Relaxed structures from a DFT study of the etch step *TiF2 + HCl(g) → *TiF2-Cl + H (on 1 F) (HCl splitting its H-Cl bond) on fluorinated anatase TiO2(101), with 5.2 terminal F and 5.2 bridging F per nm²

They can include metastable forms, forms that only their symmetry keeps from distorting, and reference structures, such as a clean host or a free molecule. Many lattices were held, and may come from another functional. Learned potentials proposed many of the starting structures, and made any amorphous part.

A slab (1 Cl, 24 F, 1 H, 84 O and 48 Ti atoms), relaxed in r2SCAN+rVV10 with the first 42 atoms held:
158
Lattice="11.3252 0 0 0 10.2475 0 0 0 30" pbc="T T F"
F 3.767 3.546 6.002
F 7.538 3.544 6.002
F 11.314 3.545 6
F 1.879 8.669 6.002
F 5.65 8.667 6.001
F 9.429 8.669 6.001
F 3.764 1.224 7.089
F 7.542 1.224 7.09
F 11.317 1.224 7.089
F 1.877 6.347 7.089
F 5.652 6.347 7.089
F 9.429 6.348 7.089
Ti 3.766 3.128 7.697
Ti 7.542 3.128 7.697
Ti 11.317 3.127 7.695
Ti 1.878 8.25 7.697
Ti 5.652 8.25 7.697
Ti 9.428 8.251 7.696
O 1.878 3.411 7.979
O 5.653 3.412 7.982
O 9.428 3.411 7.98
O 3.765 8.535 7.982
O 7.541 8.535 7.98
O 11.316 8.536 7.98
O 3.765 4.921 8.495
O 7.541 4.921 8.493
O 11.316 4.92 8.493
O 1.878 10.044 8.495
O 5.653 10.044 8.493
O 9.428 10.045 8.494
Ti 3.766 0.142 8.724
Ti 7.541 0.141 8.724
Ti 11.317 0.142 8.724
Ti 1.879 5.265 8.725
Ti 5.654 5.265 8.725
Ti 9.43 5.266 8.725
O 3.767 1.957 9.402
O 7.542 1.957 9.403
O 11.316 1.958 9.403
O 1.879 7.081 9.402
O 5.655 7.081 9.403
O 9.43 7.081 9.403
O 1.878 4.925 10.568
O 5.654 4.925 10.568
O 9.429 4.925 10.568
O 3.767 10.05 10.568
O 7.541 10.049 10.568
O 11.316 10.049 10.567
Ti 3.767 1.676 11.264
Ti 7.542 1.676 11.264
Ti 11.317 1.676 11.264
Ti 1.88 6.8 11.265
Ti 5.655 6.8 11.265
Ti 9.43 6.8 11.265
O 1.88 2.019 11.468
O 5.654 2.019 11.468
O 9.429 2.019 11.468
O 3.767 7.143 11.468
O 7.542 7.143 11.469
O 11.317 7.143 11.468
O 3.767 3.509 12.025
O 7.542 3.509 12.025
O 11.317 3.509 12.025
O 1.88 8.633 12.025
O 5.655 8.632 12.026
O 9.43 8.633 12.025
Ti 1.88 3.854 12.223
Ti 5.654 3.855 12.222
Ti 9.429 3.855 12.223
Ti 3.767 8.979 12.224
Ti 7.542 8.979 12.223
Ti 11.317 8.979 12.222
O 3.768 0.589 12.908
O 7.541 0.589 12.908
O 11.317 0.589 12.908
O 1.881 5.713 12.908
O 5.655 5.711 12.908
O 9.43 5.712 12.907
O 1.88 3.555 14.095
O 5.654 3.553 14.097
O 9.429 3.555 14.095
O 3.767 8.679 14.096
O 7.543 8.68 14.096
O 11.318 8.679 14.095
Ti 3.767 0.285 14.776
Ti 7.542 0.286 14.775
Ti 11.317 0.287 14.775
Ti 1.88 5.41 14.776
Ti 5.655 5.41 14.776
Ti 9.43 5.411 14.775
O 1.88 0.634 14.979
O 5.655 0.635 14.979
O 9.429 0.634 14.978
O 3.768 5.756 14.98
O 7.543 5.756 14.978
O 11.318 5.759 14.977
O 3.768 2.121 15.541
O 7.542 2.121 15.541
O 11.318 2.121 15.539
O 1.881 7.245 15.541
O 5.655 7.245 15.534
O 9.43 7.245 15.541
Ti 5.655 2.461 15.747
Ti 11.318 7.583 15.749
Ti 1.88 2.459 15.751
Ti 9.43 2.46 15.75
Ti 3.769 7.581 15.754
Ti 7.542 7.58 15.752
O 1.878 4.346 16.43
O 5.656 4.345 16.433
O 9.432 4.347 16.43
O 3.769 9.469 16.434
O 7.539 9.469 16.432
O 11.317 9.47 16.429
O 1.881 2.191 17.611
O 5.652 2.19 17.615
O 9.428 2.192 17.61
O 3.777 7.312 17.612
O 7.534 7.311 17.61
O 11.318 7.316 17.61
Ti 1.881 4.038 18.262
Ti 5.655 4.041 18.267
Ti 9.429 4.038 18.262
Ti 3.764 9.151 18.263
Ti 7.544 9.15 18.261
Ti 11.317 9.157 18.261
O 3.769 4.371 18.509
O 7.542 4.37 18.51
O 11.318 4.366 18.513
O 1.878 9.493 18.506
O 5.654 9.481 18.527
O 9.43 9.491 18.507
O 3.769 0.752 19.033
O 7.539 0.754 19.024
O 11.316 0.756 19.033
O 1.88 5.881 19.028
O 9.431 5.881 19.028
O 5.655 5.877 19.057
Ti 1.879 1.037 19.325
Ti 5.655 1.039 19.306
Ti 9.429 1.036 19.323
Ti 3.766 6.157 19.349
Ti 7.545 6.157 19.348
Ti 11.317 6.159 19.328
F 1.884 2.94 19.909
F 5.655 2.94 19.909
F 9.428 2.938 19.91
F 3.729 8.056 19.912
F 7.574 8.056 19.911
F 11.318 8.063 19.91
F 1.882 0.611 21.016
F 5.661 0.626 21.021
F 9.412 0.609 21.014
F 3.735 5.69 21.025
F 7.571 5.693 21.024
F 11.317 5.733 21.017
H 5.635 9.217 22.255
Cl 5.625 7.979 22.586

A slab (1 Cl, 24 F, 1 H, 84 O and 48 Ti atoms), relaxed in r2SCAN+rVV10 with the first 42 atoms held:
158
Lattice="11.3252 0 0 0 10.2475 0 0 0 30" pbc="T T F"
F 3.767 3.546 6.002
F 7.538 3.544 6.002
F 11.314 3.545 6
F 1.879 8.669 6.002
F 5.65 8.667 6.001
F 9.429 8.669 6.001
F 3.764 1.224 7.089
F 7.542 1.224 7.09
F 11.317 1.224 7.089
F 1.877 6.347 7.089
F 5.652 6.347 7.089
F 9.429 6.348 7.089
Ti 3.766 3.128 7.697
Ti 7.542 3.128 7.697
Ti 11.317 3.127 7.695
Ti 1.878 8.25 7.697
Ti 5.652 8.25 7.697
Ti 9.428 8.251 7.696
O 1.878 3.411 7.979
O 5.653 3.412 7.982
O 9.428 3.411 7.98
O 3.765 8.535 7.982
O 7.541 8.535 7.98
O 11.316 8.536 7.98
O 3.765 4.921 8.495
O 7.541 4.921 8.493
O 11.316 4.92 8.493
O 1.878 10.044 8.495
O 5.653 10.044 8.493
O 9.428 10.045 8.494
Ti 3.766 0.142 8.724
Ti 7.541 0.141 8.724
Ti 11.317 0.142 8.724
Ti 1.879 5.265 8.725
Ti 5.654 5.265 8.725
Ti 9.43 5.266 8.725
O 3.767 1.957 9.402
O 7.542 1.957 9.403
O 11.316 1.958 9.403
O 1.879 7.081 9.402
O 5.655 7.081 9.403
O 9.43 7.081 9.403
O 1.879 4.926 10.568
O 5.654 4.926 10.569
O 9.429 4.926 10.567
O 3.767 10.05 10.567
O 7.541 10.049 10.568
O 11.317 10.05 10.568
Ti 3.767 1.677 11.264
Ti 7.542 1.677 11.264
Ti 11.318 1.678 11.264
Ti 1.88 6.8 11.265
Ti 5.655 6.8 11.265
Ti 9.43 6.8 11.265
O 1.88 2.021 11.469
O 5.655 2.021 11.468
O 9.43 2.02 11.468
O 3.768 7.144 11.467
O 7.543 7.144 11.469
O 11.318 7.144 11.469
O 3.768 3.509 12.027
O 7.542 3.51 12.025
O 11.318 3.51 12.025
O 1.88 8.633 12.025
O 5.655 8.633 12.026
O 9.43 8.633 12.025
Ti 1.88 3.856 12.225
Ti 5.655 3.856 12.224
Ti 9.43 3.855 12.222
Ti 3.768 8.979 12.223
Ti 7.542 8.979 12.222
Ti 11.318 8.98 12.223
O 3.768 0.589 12.906
O 7.543 0.59 12.907
O 11.319 0.591 12.907
O 1.881 5.715 12.908
O 5.654 5.713 12.91
O 9.431 5.713 12.907
O 1.88 3.559 14.097
O 5.659 3.556 14.099
O 9.43 3.556 14.095
O 3.768 8.679 14.096
O 7.543 8.68 14.095
O 11.319 8.682 14.096
Ti 3.768 0.287 14.774
Ti 7.544 0.29 14.775
Ti 11.32 0.291 14.775
Ti 1.882 5.412 14.776
Ti 5.656 5.41 14.779
Ti 9.432 5.414 14.775
O 1.882 0.636 14.977
O 5.657 0.635 14.978
O 9.432 0.64 14.975
O 3.769 5.761 14.981
O 7.543 5.76 14.979
O 11.32 5.761 14.979
O 3.77 2.124 15.53
O 7.543 2.122 15.547
O 11.321 2.124 15.543
O 1.882 7.248 15.541
O 5.656 7.246 15.543
O 9.432 7.247 15.539
Ti 9.432 2.463 15.749
Ti 7.544 7.585 15.749
Ti 1.884 2.46 15.755
Ti 5.654 2.459 15.751
Ti 3.769 7.586 15.754
Ti 11.321 7.587 15.75
O 1.887 4.349 16.434
O 5.649 4.343 16.437
O 9.429 4.35 16.426
O 3.769 9.474 16.431
O 7.547 9.472 16.429
O 11.318 9.476 16.43
O 1.902 2.191 17.609
O 5.638 2.184 17.616
O 9.436 2.199 17.612
O 3.766 7.321 17.616
O 7.543 7.32 17.61
O 11.32 7.323 17.611
Ti 1.88 4.034 18.265
Ti 5.654 4.04 18.271
Ti 9.432 4.045 18.259
Ti 3.761 9.161 18.263
Ti 7.55 9.164 18.259
Ti 11.323 9.168 18.262
O 7.546 4.381 18.499
O 11.316 4.388 18.491
O 1.884 9.504 18.507
O 5.656 9.507 18.503
O 9.433 9.497 18.511
O 3.766 4.349 18.551
O 7.544 0.764 19.016
O 11.319 0.758 19.042
O 1.885 5.882 19.034
O 5.651 5.88 19.027
O 9.43 5.89 19.035
O 3.771 0.765 19.053
Ti 5.66 1.037 19.308
Ti 9.434 1.047 19.323
Ti 3.765 6.16 19.344
Ti 7.544 6.165 19.323
Ti 11.32 6.168 19.324
Ti 1.885 1.046 19.353
F 1.766 2.935 19.901
F 5.74 2.938 19.901
F 9.436 2.952 19.906
F 0 8.072 19.91
F 3.77 8.076 19.91
F 7.538 8.071 19.908
F 1.889 0.568 21.027
F 9.404 0.629 21.016
F 7.533 5.741 21.015
F 11.317 5.738 21.014
F 3.772 5.782 21.039
Cl 5.694 0.456 21.462
F 3.676 2.849 21.804
H 4.279 2.195 22.069

A slab (1 Cl, 24 F, 1 H, 84 O and 48 Ti atoms), relaxed in r2SCAN+rVV10 with the first 42 atoms held:
158
Lattice="11.3252 0 0 0 10.2475 0 0 0 30" pbc="T T F"
F 3.767 3.546 6.002
F 7.538 3.544 6.002
F 11.314 3.545 6
F 1.879 8.669 6.002
F 5.65 8.667 6.001
F 9.429 8.669 6.001
F 3.764 1.224 7.089
F 7.542 1.224 7.09
F 11.317 1.224 7.089
F 1.877 6.347 7.089
F 5.652 6.347 7.089
F 9.429 6.348 7.089
Ti 3.766 3.128 7.697
Ti 7.542 3.128 7.697
Ti 11.317 3.127 7.695
Ti 1.878 8.25 7.697
Ti 5.652 8.25 7.697
Ti 9.428 8.251 7.696
O 1.878 3.411 7.979
O 5.653 3.412 7.982
O 9.428 3.411 7.98
O 3.765 8.535 7.982
O 7.541 8.535 7.98
O 11.316 8.536 7.98
O 3.765 4.921 8.495
O 7.541 4.921 8.493
O 11.316 4.92 8.493
O 1.878 10.044 8.495
O 5.653 10.044 8.493
O 9.428 10.045 8.494
Ti 3.766 0.142 8.724
Ti 7.541 0.141 8.724
Ti 11.317 0.142 8.724
Ti 1.879 5.265 8.725
Ti 5.654 5.265 8.725
Ti 9.43 5.266 8.725
O 3.767 1.957 9.402
O 7.542 1.957 9.403
O 11.316 1.958 9.403
O 1.879 7.081 9.402
O 5.655 7.081 9.403
O 9.43 7.081 9.403
O 1.878 4.926 10.568
O 5.654 4.926 10.568
O 9.428 4.926 10.568
O 3.766 10.05 10.567
O 7.541 10.049 10.568
O 11.316 10.05 10.568
Ti 3.766 1.677 11.264
Ti 7.542 1.677 11.264
Ti 11.316 1.677 11.264
Ti 1.878 6.8 11.265
Ti 5.654 6.801 11.265
Ti 9.429 6.8 11.265
O 1.879 2.021 11.468
O 5.654 2.02 11.468
O 9.429 2.02 11.469
O 3.767 7.144 11.468
O 7.542 7.144 11.469
O 11.316 7.144 11.468
O 3.767 3.51 12.025
O 7.541 3.509 12.026
O 11.316 3.51 12.026
O 1.879 8.633 12.025
O 5.654 8.633 12.026
O 9.429 8.633 12.025
Ti 1.879 3.855 12.224
Ti 5.654 3.856 12.222
Ti 9.429 3.855 12.224
Ti 3.766 8.979 12.222
Ti 7.541 8.98 12.223
Ti 11.316 8.98 12.223
O 3.766 0.591 12.907
O 7.541 0.59 12.908
O 11.317 0.59 12.908
O 1.878 5.713 12.908
O 5.655 5.713 12.908
O 9.429 5.713 12.908
O 1.879 3.556 14.096
O 5.654 3.556 14.096
O 9.428 3.556 14.097
O 3.766 8.681 14.094
O 7.542 8.68 14.096
O 11.315 8.681 14.096
Ti 3.765 0.288 14.774
Ti 7.541 0.289 14.775
Ti 11.315 0.288 14.775
Ti 1.877 5.412 14.776
Ti 5.653 5.412 14.776
Ti 9.428 5.412 14.776
O 1.878 0.637 14.978
O 5.653 0.637 14.977
O 9.428 0.637 14.979
O 3.766 5.758 14.978
O 7.541 5.759 14.979
O 11.316 5.759 14.979
O 3.766 2.123 15.541
O 7.541 2.122 15.541
O 11.316 2.123 15.541
O 1.878 7.247 15.537
O 5.654 7.247 15.538
O 9.429 7.247 15.54
Ti 5.653 2.462 15.748
Ti 1.878 2.461 15.752
Ti 9.429 2.461 15.753
Ti 3.766 7.583 15.75
Ti 7.542 7.585 15.751
Ti 11.316 7.585 15.752
O 1.877 4.349 16.431
O 5.654 4.347 16.432
O 9.428 4.348 16.433
O 3.764 9.472 16.429
O 7.541 9.472 16.432
O 11.315 9.472 16.432
O 1.877 2.194 17.612
O 5.652 2.191 17.613
O 9.427 2.193 17.614
O 3.764 7.315 17.605
O 7.54 7.317 17.613
O 11.316 7.317 17.612
Ti 1.877 4.039 18.263
Ti 5.651 4.042 18.265
Ti 9.427 4.038 18.265
Ti 3.761 9.157 18.258
Ti 7.541 9.158 18.262
Ti 11.314 9.159 18.263
O 3.764 4.37 18.511
O 7.54 4.37 18.515
O 11.315 4.37 18.514
O 1.877 9.49 18.515
O 5.652 9.495 18.509
O 9.426 9.492 18.513
O 3.764 0.758 19.026
O 7.538 0.758 19.034
O 11.315 0.756 19.036
O 1.877 5.883 19.034
O 5.652 5.882 19.034
O 9.427 5.882 19.037
Ti 1.877 1.039 19.329
Ti 5.651 1.042 19.306
Ti 9.428 1.038 19.331
Ti 3.762 6.161 19.339
Ti 7.539 6.161 19.335
Ti 11.315 6.161 19.334
F 1.878 2.944 19.91
F 5.65 2.942 19.91
F 9.428 2.941 19.913
F 3.77 8.06 19.9
F 7.535 8.066 19.914
F 11.308 8.063 19.912
F 1.889 0.624 21.02
F 5.637 0.622 21.017
F 9.419 0.612 21.021
F 3.761 5.719 21.021
F 7.538 5.734 21.023
F 11.319 5.731 21.022
H 4.588 9.789 22.489
Cl 3.944 8.832 23.046

A slab (1 Cl, 24 F, 1 H, 84 O and 48 Ti atoms), relaxed in r2SCAN+rVV10 with the first 42 atoms held:
158
Lattice="11.3252 0 0 0 10.2475 0 0 0 30" pbc="T T F"
F 3.767 3.546 6.002
F 7.538 3.544 6.002
F 11.314 3.545 6
F 1.879 8.669 6.002
F 5.65 8.667 6.001
F 9.429 8.669 6.001
F 3.764 1.224 7.089
F 7.542 1.224 7.09
F 11.317 1.224 7.089
F 1.877 6.347 7.089
F 5.652 6.347 7.089
F 9.429 6.348 7.089
Ti 3.766 3.128 7.697
Ti 7.542 3.128 7.697
Ti 11.317 3.127 7.695
Ti 1.878 8.25 7.697
Ti 5.652 8.25 7.697
Ti 9.428 8.251 7.696
O 1.878 3.411 7.979
O 5.653 3.412 7.982
O 9.428 3.411 7.98
O 3.765 8.535 7.982
O 7.541 8.535 7.98
O 11.316 8.536 7.98
O 3.765 4.921 8.495
O 7.541 4.921 8.493
O 11.316 4.92 8.493
O 1.878 10.044 8.495
O 5.653 10.044 8.493
O 9.428 10.045 8.494
Ti 3.766 0.142 8.724
Ti 7.541 0.141 8.724
Ti 11.317 0.142 8.724
Ti 1.879 5.265 8.725
Ti 5.654 5.265 8.725
Ti 9.43 5.266 8.725
O 3.767 1.957 9.402
O 7.542 1.957 9.403
O 11.316 1.958 9.403
O 1.879 7.081 9.402
O 5.655 7.081 9.403
O 9.43 7.081 9.403
O 1.879 4.925 10.568
O 5.655 4.926 10.568
O 9.429 4.925 10.568
O 3.767 10.05 10.567
O 7.542 10.049 10.568
O 11.317 10.049 10.568
Ti 3.768 1.676 11.264
Ti 7.544 1.676 11.264
Ti 11.318 1.676 11.264
Ti 1.88 6.8 11.265
Ti 5.655 6.8 11.265
Ti 9.43 6.799 11.265
O 1.881 2.019 11.469
O 5.656 2.019 11.468
O 9.431 2.019 11.469
O 3.768 7.143 11.468
O 7.543 7.143 11.469
O 11.318 7.143 11.469
O 3.769 3.509 12.025
O 7.543 3.509 12.025
O 11.318 3.509 12.025
O 1.881 8.632 12.025
O 5.656 8.632 12.025
O 9.431 8.632 12.025
Ti 1.881 3.854 12.223
Ti 5.656 3.854 12.222
Ti 9.431 3.854 12.224
Ti 3.768 8.978 12.222
Ti 7.543 8.978 12.223
Ti 11.318 8.979 12.223
O 3.769 0.589 12.907
O 7.544 0.588 12.908
O 11.32 0.589 12.908
O 1.881 5.712 12.908
O 5.658 5.711 12.908
O 9.432 5.712 12.909
O 1.882 3.554 14.095
O 5.657 3.553 14.096
O 9.432 3.554 14.097
O 3.769 8.679 14.094
O 7.545 8.678 14.096
O 11.319 8.679 14.096
Ti 3.77 0.285 14.774
Ti 7.546 0.285 14.776
Ti 11.32 0.285 14.775
Ti 1.882 5.409 14.776
Ti 5.658 5.409 14.776
Ti 9.434 5.408 14.776
O 1.883 0.634 14.979
O 5.658 0.634 14.978
O 9.433 0.633 14.979
O 3.771 5.755 14.978
O 7.546 5.756 14.98
O 11.32 5.756 14.98
O 3.771 2.121 15.54
O 7.545 2.12 15.541
O 11.32 2.121 15.541
O 1.882 7.244 15.537
O 5.659 7.244 15.537
O 9.433 7.244 15.54
Ti 5.658 2.459 15.747
Ti 1.883 2.459 15.751
Ti 9.434 2.458 15.753
Ti 3.771 7.58 15.75
Ti 7.546 7.582 15.751
Ti 11.321 7.582 15.752
O 1.882 4.346 16.431
O 5.66 4.343 16.432
O 9.434 4.345 16.433
O 3.771 9.468 16.429
O 7.547 9.469 16.432
O 11.321 9.469 16.433
O 1.883 2.191 17.611
O 5.659 2.188 17.613
O 9.432 2.189 17.614
O 3.77 7.311 17.605
O 7.546 7.314 17.613
O 11.322 7.313 17.612
Ti 1.884 4.035 18.263
Ti 5.658 4.038 18.265
Ti 9.434 4.034 18.265
Ti 3.768 9.154 18.259
Ti 7.548 9.154 18.263
Ti 11.322 9.155 18.264
O 3.771 4.367 18.51
O 7.547 4.366 18.515
O 11.322 4.366 18.514
O 1.884 9.487 18.513
O 5.659 9.491 18.51
O 9.433 9.488 18.515
O 3.772 0.754 19.026
O 7.545 0.754 19.034
O 11.321 0.753 19.034
O 1.884 5.879 19.034
O 5.659 5.878 19.034
O 9.434 5.879 19.034
Ti 1.884 1.035 19.327
Ti 5.659 1.038 19.307
Ti 9.435 1.034 19.331
Ti 3.77 6.157 19.338
Ti 7.547 6.157 19.334
Ti 11.322 6.157 19.334
F 1.886 2.94 19.909
F 5.657 2.938 19.909
F 9.435 2.937 19.913
F 3.777 8.057 19.901
F 7.542 8.061 19.914
F 11.321 8.059 19.913
F 1.893 0.619 21.017
F 5.644 0.617 21.018
F 9.427 0.607 21.021
F 3.769 5.714 21.021
F 7.548 5.728 21.022
F 11.322 5.725 21.022
H 4.651 9.735 22.488
Cl 3.978 8.806 23.059

A slab (1 Cl, 24 F, 1 H, 84 O and 48 Ti atoms), relaxed in r2SCAN+rVV10 with the first 42 atoms held:
158
Lattice="11.3252 0 0 0 10.2475 0 0 0 30" pbc="T T F"
F 3.767 3.546 6.002
F 7.538 3.544 6.002
F 11.314 3.545 6
F 1.879 8.669 6.002
F 5.65 8.667 6.001
F 9.429 8.669 6.001
F 3.764 1.224 7.089
F 7.542 1.224 7.09
F 11.317 1.224 7.089
F 1.877 6.347 7.089
F 5.652 6.347 7.089
F 9.429 6.348 7.089
Ti 3.766 3.128 7.697
Ti 7.542 3.128 7.697
Ti 11.317 3.127 7.695
Ti 1.878 8.25 7.697
Ti 5.652 8.25 7.697
Ti 9.428 8.251 7.696
O 1.878 3.411 7.979
O 5.653 3.412 7.982
O 9.428 3.411 7.98
O 3.765 8.535 7.982
O 7.541 8.535 7.98
O 11.316 8.536 7.98
O 3.765 4.921 8.495
O 7.541 4.921 8.493
O 11.316 4.92 8.493
O 1.878 10.044 8.495
O 5.653 10.044 8.493
O 9.428 10.045 8.494
Ti 3.766 0.142 8.724
Ti 7.541 0.141 8.724
Ti 11.317 0.142 8.724
Ti 1.879 5.265 8.725
Ti 5.654 5.265 8.725
Ti 9.43 5.266 8.725
O 3.767 1.957 9.402
O 7.542 1.957 9.403
O 11.316 1.958 9.403
O 1.879 7.081 9.402
O 5.655 7.081 9.403
O 9.43 7.081 9.403
O 1.875 4.924 10.568
O 5.649 4.926 10.569
O 9.425 4.926 10.565
O 3.771 10.049 10.569
O 7.542 10.049 10.57
O 11.318 10.051 10.569
Ti 3.763 1.675 11.262
Ti 7.537 1.678 11.26
Ti 11.314 1.676 11.263
Ti 1.88 6.8 11.265
Ti 5.658 6.794 11.26
Ti 9.43 6.803 11.264
O 1.876 2.019 11.468
O 5.649 2.016 11.471
O 9.426 2.016 11.467
O 3.771 7.14 11.472
O 7.543 7.146 11.473
O 11.318 7.144 11.47
O 3.763 3.508 12.028
O 7.536 3.509 12.015
O 11.313 3.509 12.026
O 1.882 8.632 12.022
O 5.657 8.631 12.032
O 9.43 8.634 12.029
Ti 5.65 3.843 12.239
Ti 1.876 3.854 12.224
Ti 9.424 3.851 12.217
Ti 3.77 8.973 12.226
Ti 7.541 8.98 12.233
Ti 11.319 8.979 12.225
O 3.755 0.588 12.911
O 7.526 0.6 12.91
O 11.312 0.593 12.911
O 1.887 5.711 12.905
O 5.67 5.706 12.91
O 9.435 5.71 12.9
O 5.648 3.544 14.108
O 9.398 3.549 14.085
O 1.87 3.556 14.099
O 0.003 8.684 14.093
O 3.767 8.679 14.098
O 7.552 8.7 14.109
Ti 3.76 0.282 14.768
Ti 7.517 0.314 14.771
Ti 11.306 0.292 14.775
Ti 1.881 5.413 14.772
Ti 5.668 5.394 14.763
Ti 9.436 5.421 14.766
O 1.874 0.623 15.003
O 9.41 0.643 14.983
O 5.635 0.657 14.975
O 3.779 5.749 14.968
O 0.003 5.765 14.963
O 7.551 5.757 14.991
O 3.753 2.125 15.539
O 11.312 2.121 15.54
O 1.886 7.248 15.526
O 5.665 7.235 15.544
O 9.437 7.253 15.52
O 7.519 2.126 15.596
Ti 9.418 2.469 15.742
Ti 1.872 2.462 15.755
Ti 5.62 2.452 15.83
Ti 0.004 7.583 15.75
Ti 3.788 7.554 15.753
Ti 7.546 7.583 15.762
O 5.666 4.341 16.434
O 1.904 4.353 16.439
O 9.508 4.353 16.397
O 3.818 9.452 16.441
O 7.437 9.506 16.442
O 11.276 9.474 16.425
O 1.897 2.195 17.616
O 9.429 2.223 17.61
O 0.007 7.323 17.61
O 3.736 7.262 17.596
O 7.599 7.35 17.598
O 5.535 2.221 17.7
Ti 9.473 4.076 18.233
Ti 3.641 9.112 18.236
Ti 1.91 4.04 18.267
Ti 5.733 4.094 18.262
O 7.612 4.528 18.322
Ti 7.562 9.245 18.25
Ti 11.271 9.173 18.256
O 0.019 4.4 18.492
O 1.821 9.471 18.487
O 9.399 9.535 18.494
O 3.81 4.34 18.571
O 5.611 9.222 18.739
O 3.731 0.644 18.953
O 7.483 0.759 19.014
O 11.296 0.755 19.036
O 5.681 5.916 19.038
O 1.911 5.867 19.054
O 9.484 5.907 19.07
Ti 1.805 1.053 19.332
Ti 9.3 1.095 19.316
Ti 0.034 6.179 19.349
Ti 7.611 6.216 19.295
Ti 3.797 6.127 19.361
Ti 5.361 1.35 19.652
H 5.631 8.956 19.683
F 1.744 2.935 19.908
F 9.362 3.001 19.885
F 6.305 3.068 19.851
F 3.658 8.031 19.923
F 7.619 8.093 19.91
F 11.276 8.081 19.911
F 4.232 2.324 20.606
F 1.901 0.576 21.004
F 9.377 0.683 21.01
F 7.554 5.727 20.974
F 0.053 5.75 21.039
F 3.824 5.727 21.057
Cl 5.845 0.111 21.448

A slab (1 Cl, 24 F, 1 H, 84 O and 48 Ti atoms), relaxed in r2SCAN+rVV10 with the first 42 atoms held:
158
Lattice="11.3252 0 0 0 10.2475 0 0 0 30" pbc="T T F"
F 3.767 3.546 6.002
F 7.538 3.544 6.002
F 11.314 3.545 6
F 1.879 8.669 6.002
F 5.65 8.667 6.001
F 9.429 8.669 6.001
F 3.764 1.224 7.089
F 7.542 1.224 7.09
F 11.317 1.224 7.089
F 1.877 6.347 7.089
F 5.652 6.347 7.089
F 9.429 6.348 7.089
Ti 3.766 3.128 7.697
Ti 7.542 3.128 7.697
Ti 11.317 3.127 7.695
Ti 1.878 8.25 7.697
Ti 5.652 8.25 7.697
Ti 9.428 8.251 7.696
O 1.878 3.411 7.979
O 5.653 3.412 7.982
O 9.428 3.411 7.98
O 3.765 8.535 7.982
O 7.541 8.535 7.98
O 11.316 8.536 7.98
O 3.765 4.921 8.495
O 7.541 4.921 8.493
O 11.316 4.92 8.493
O 1.878 10.044 8.495
O 5.653 10.044 8.493
O 9.428 10.045 8.494
Ti 3.766 0.142 8.724
Ti 7.541 0.141 8.724
Ti 11.317 0.142 8.724
Ti 1.879 5.265 8.725
Ti 5.654 5.265 8.725
Ti 9.43 5.266 8.725
O 3.767 1.957 9.402
O 7.542 1.957 9.403
O 11.316 1.958 9.403
O 1.879 7.081 9.402
O 5.655 7.081 9.403
O 9.43 7.081 9.403
O 1.879 4.925 10.567
O 5.657 4.928 10.565
O 9.431 4.925 10.57
O 3.767 10.048 10.568
O 7.538 10.045 10.567
O 11.314 10.048 10.568
Ti 3.77 1.676 11.264
Ti 7.54 1.677 11.266
Ti 11.317 1.678 11.264
Ti 1.88 6.797 11.265
Ti 5.652 6.798 11.267
Ti 9.425 6.796 11.266
O 1.879 2.017 11.469
O 5.657 2.017 11.471
O 9.43 2.018 11.471
O 3.763 7.145 11.469
O 7.54 7.143 11.463
O 11.313 7.14 11.471
O 3.767 3.51 12.018
O 7.546 3.507 12.025
O 11.317 3.51 12.02
O 1.875 8.633 12.024
O 5.653 8.632 12.033
O 9.427 8.631 12.023
Ti 1.882 3.851 12.222
Ti 5.655 3.86 12.225
Ti 9.431 3.853 12.223
Ti 3.763 8.98 12.225
Ti 7.539 8.98 12.214
Ti 11.314 8.977 12.214
O 3.766 0.589 12.907
O 7.552 0.578 12.904
O 11.317 0.588 12.91
O 1.872 5.708 12.908
O 5.65 5.72 12.906
O 9.411 5.709 12.916
O 1.88 3.545 14.092
O 9.451 3.549 14.101
O 5.659 3.568 14.081
O 3.753 8.681 14.099
O 7.548 8.668 14.104
O 11.307 8.671 14.092
Ti 3.778 0.289 14.776
Ti 7.54 0.278 14.775
Ti 11.32 0.286 14.773
Ti 1.874 5.403 14.776
Ti 5.642 5.396 14.781
Ti 9.417 5.398 14.783
O 1.88 0.633 14.978
O 5.66 0.62 14.959
O 9.434 0.614 14.991
O 3.756 5.759 14.977
O 7.534 5.755 14.993
O 11.303 5.76 14.97
O 3.772 2.119 15.538
O 7.556 2.125 15.463
O 5.651 7.249 15.527
O 11.31 2.105 15.578
O 1.872 7.237 15.551
O 9.416 7.236 15.562
Ti 9.42 2.445 15.747
Ti 7.527 7.589 15.737
Ti 11.307 7.579 15.727
Ti 1.889 2.448 15.751
Ti 5.67 2.45 15.759
Ti 3.763 7.584 15.751
O 1.831 4.335 16.416
O 5.624 4.348 16.428
O 9.405 4.32 16.443
O 0.008 9.461 16.421
O 3.794 9.479 16.442
O 7.524 9.478 16.456
O 9.31 2.148 17.63
O 1.927 2.184 17.613
O 5.788 2.18 17.551
O 3.799 7.321 17.601
O 7.499 7.319 17.639
O 11.299 7.321 17.609
Ti 5.625 3.906 18.246
Ti 0.028 9.142 18.241
Ti 1.867 4.037 18.251
Ti 9.384 4.041 18.282
Ti 7.5 9.087 18.274
Ti 3.836 9.158 18.267
O 3.74 4.389 18.427
O 11.287 4.347 18.506
O 1.903 9.525 18.479
O 9.42 9.578 18.465
O 7.488 4.301 18.579
O 5.685 9.492 18.568
O 0.044 0.797 18.983
O 1.846 5.87 19.012
O 9.385 5.851 19.009
O 5.635 5.86 19.075
O 3.806 0.742 19.159
Ti 1.984 1.048 19.337
Ti 9.62 1.061 19.27
Ti 3.759 6.132 19.314
Ti 11.292 6.141 19.303
Ti 7.474 6.106 19.384
O 7.496 0.553 19.601
F 5.258 2.827 19.846
F 9.465 2.943 19.914
F 1.902 2.952 19.907
F 3.659 8.013 19.883
F 11.289 8.073 19.888
F 7.605 8.005 19.95
Ti 5.551 0.849 20.066
H 7.794 0.424 20.534
F 1.828 0.624 21.023
F 9.6 0.622 21
F 3.725 5.656 20.992
F 11.273 5.753 21.001
F 7.531 5.677 21.069
F 5.018 9.784 21.088
Cl 6.441 1.694 21.985
